Relaxed surfaces of PtGa (Pnma)

Miller indices refer to the conventional cell with roughly a = 5.5 Å, b = 3.7 Å, c = 6.5 Å. A slab's termination, or an adsorbate's site, needn't be the most stable one. Unless it was free, the lattice is the bulk crystal's, which may come from another functional.

A (001) slab with H added as an adsorbate (16 Ga, 1 H and 16 Pt atoms), relaxed in r2SCAN with the first 22 atoms held:
33
Lattice="3.7612 5.4979 0 -3.7612 5.4979 0 0 0 26.0519" pbc="T T F"
Ga 0.94 4.117 6.159
Ga 0.94 9.615 6.159
Pt -0.94 2.715 6.912
Pt -0.94 5.523 6.905
Pt 2.821 5.523 6.905
Pt -0.94 8.213 6.912
Ga -2.821 6.865 7.964
Ga 0.94 6.865 7.964
Ga -0.94 4.128 9.035
Ga 2.821 4.128 9.035
Pt 0.94 2.756 10.141
Pt 0.94 8.254 10.141
Pt -2.821 5.493 10.151
Pt 0.94 5.493 10.151
Ga -0.94 1.382 11.221
Ga -0.94 6.88 11.221
Ga 0.94 4.116 12.331
Ga 0.94 9.614 12.331
Pt -0.94 2.741 13.411
Pt -0.94 5.503 13.401
Pt 2.821 5.503 13.401
Pt -0.94 8.239 13.411
Ga 0.941 1.401 14.556
Ga 0.941 6.836 14.555
Ga -0.917 4.128 15.584
Ga 2.813 4.127 15.574
Pt -2.82 5.475 16.639
Pt 0.942 8.271 16.635
Pt 0.956 2.772 16.806
Pt 0.956 5.477 16.806
Ga -0.933 1.391 17.511
Ga -0.932 6.861 17.511
H 0.961 4.123 17.936

A (001) slab with H added as an adsorbate (16 Ga, 1 H and 16 Pt atoms), relaxed in r2SCAN with the first 22 atoms held:
33
Lattice="3.7612 5.4979 0 -3.7612 5.4979 0 0 0 26.0519" pbc="T T F"
Ga 0.94 4.117 6.159
Ga 0.94 9.615 6.159
Pt -0.94 2.715 6.912
Pt -0.94 5.523 6.905
Pt 2.821 5.523 6.905
Pt -0.94 8.213 6.912
Ga -2.821 6.865 7.964
Ga 0.94 6.865 7.964
Ga -0.94 4.128 9.035
Ga 2.821 4.128 9.035
Pt 0.94 2.756 10.141
Pt 0.94 8.254 10.141
Pt -2.821 5.493 10.151
Pt 0.94 5.493 10.151
Ga -0.94 1.382 11.221
Ga -0.94 6.88 11.221
Ga 0.94 4.116 12.331
Ga 0.94 9.614 12.331
Pt -0.94 2.741 13.411
Pt -0.94 5.503 13.401
Pt 2.821 5.503 13.401
Pt -0.94 8.239 13.411
Ga -2.799 6.867 14.484
Ga 0.918 6.867 14.484
Ga -0.94 3.98 15.626
Ga 2.821 4.276 15.624
Pt 1.098 2.751 16.592
Pt -2.666 5.499 16.599
Pt 0.785 5.499 16.599
Pt 0.783 8.249 16.592
Ga -0.94 1.38 17.138
Ga -0.94 6.877 17.893
H -0.94 6.878 19.449

A (001) slab with S added as an adsorbate (16 Ga, 16 Pt and 1 S atoms), relaxed in r2SCAN with the first 22 atoms held:
33
Lattice="3.7612 5.4979 0 -3.7612 5.4979 0 0 0 26.0519" pbc="T T F"
Ga 0.94 4.117 6.159
Ga 0.94 9.615 6.159
Pt -0.94 2.715 6.912
Pt -0.94 5.523 6.905
Pt 2.821 5.523 6.905
Pt -0.94 8.213 6.912
Ga -2.821 6.865 7.964
Ga 0.94 6.865 7.964
Ga -0.94 4.128 9.035
Ga 2.821 4.128 9.035
Pt 0.94 2.756 10.141
Pt 0.94 8.254 10.141
Pt -2.821 5.493 10.151
Pt 0.94 5.493 10.151
Ga -0.94 1.382 11.221
Ga -0.94 6.88 11.221
Ga 0.94 4.116 12.331
Ga 0.94 9.614 12.331
Pt -0.94 2.741 13.411
Pt -0.94 5.503 13.401
Pt 2.821 5.503 13.401
Pt -0.94 8.239 13.411
Ga -2.8 6.829 14.576
Ga 0.919 6.83 14.577
Ga -0.942 4.045 15.557
Ga 2.818 4.361 15.648
Pt 1.032 2.82 16.622
Pt 0.842 8.317 16.622
Pt -2.689 5.503 16.745
Pt 0.804 5.503 16.747
Ga -0.943 1.409 17.146
Ga -0.944 7.204 17.868
S -0.944 5.153 18.632

A (001) slab with S added as an adsorbate (16 Ga, 16 Pt and 1 S atoms), relaxed in r2SCAN with the first 22 atoms held:
33
Lattice="3.7612 5.4979 0 -3.7612 5.4979 0 0 0 26.0519" pbc="T T F"
Ga 0.94 4.117 6.159
Ga 0.94 9.615 6.159
Pt -0.94 2.715 6.912
Pt -0.94 5.523 6.905
Pt 2.821 5.523 6.905
Pt -0.94 8.213 6.912
Ga -2.821 6.865 7.964
Ga 0.94 6.865 7.964
Ga -0.94 4.128 9.035
Ga 2.821 4.128 9.035
Pt 0.94 2.756 10.141
Pt 0.94 8.254 10.141
Pt -2.821 5.493 10.151
Pt 0.94 5.493 10.151
Ga -0.94 1.382 11.221
Ga -0.94 6.88 11.221
Ga 0.94 4.116 12.331
Ga 0.94 9.614 12.331
Pt -0.94 2.741 13.411
Pt -0.94 5.503 13.401
Pt 2.821 5.503 13.401
Pt -0.94 8.239 13.411
Ga 0.961 1.406 14.579
Ga 0.919 6.904 14.579
Ga 2.821 4.205 15.553
Ga -0.94 3.888 15.655
Pt -2.732 5.424 16.626
Pt 0.851 5.424 16.626
Pt 1.078 2.742 16.746
Pt 0.803 8.24 16.746
Ga 2.821 6.847 17.154
Ga -0.94 6.532 17.869
S -0.94 8.583 18.637

A (001) slab (16 Ga and 16 Pt atoms), relaxed in r2SCAN with the first 22 atoms held:
32
Lattice="3.7612 5.4979 0 -3.7612 5.4979 0 0 0 26.0519" pbc="T T F"
Ga 0.94 4.117 6.159
Ga 0.94 9.615 6.159
Pt -0.94 2.715 6.912
Pt -0.94 5.523 6.905
Pt 2.821 5.523 6.905
Pt -0.94 8.213 6.912
Ga -2.821 6.865 7.964
Ga 0.94 6.865 7.964
Ga -0.94 4.128 9.035
Ga 2.821 4.128 9.035
Pt 0.94 2.756 10.141
Pt 0.94 8.254 10.141
Pt -2.821 5.493 10.151
Pt 0.94 5.493 10.151
Ga -0.94 1.382 11.221
Ga -0.94 6.88 11.221
Ga 0.94 4.116 12.331
Ga 0.94 9.614 12.331
Pt -0.94 2.741 13.411
Pt -0.94 5.503 13.401
Pt 2.821 5.503 13.401
Pt -0.94 8.239 13.411
Ga -2.821 6.867 14.538
Ga 0.94 6.867 14.539
Ga -0.939 4.128 15.583
Ga 2.822 4.131 15.585
Pt 0.942 2.785 16.66
Pt -2.817 5.467 16.666
Pt 0.937 5.467 16.667
Pt 0.94 8.282 16.66
Ga -0.94 1.377 17.416
Ga -0.94 6.88 17.425
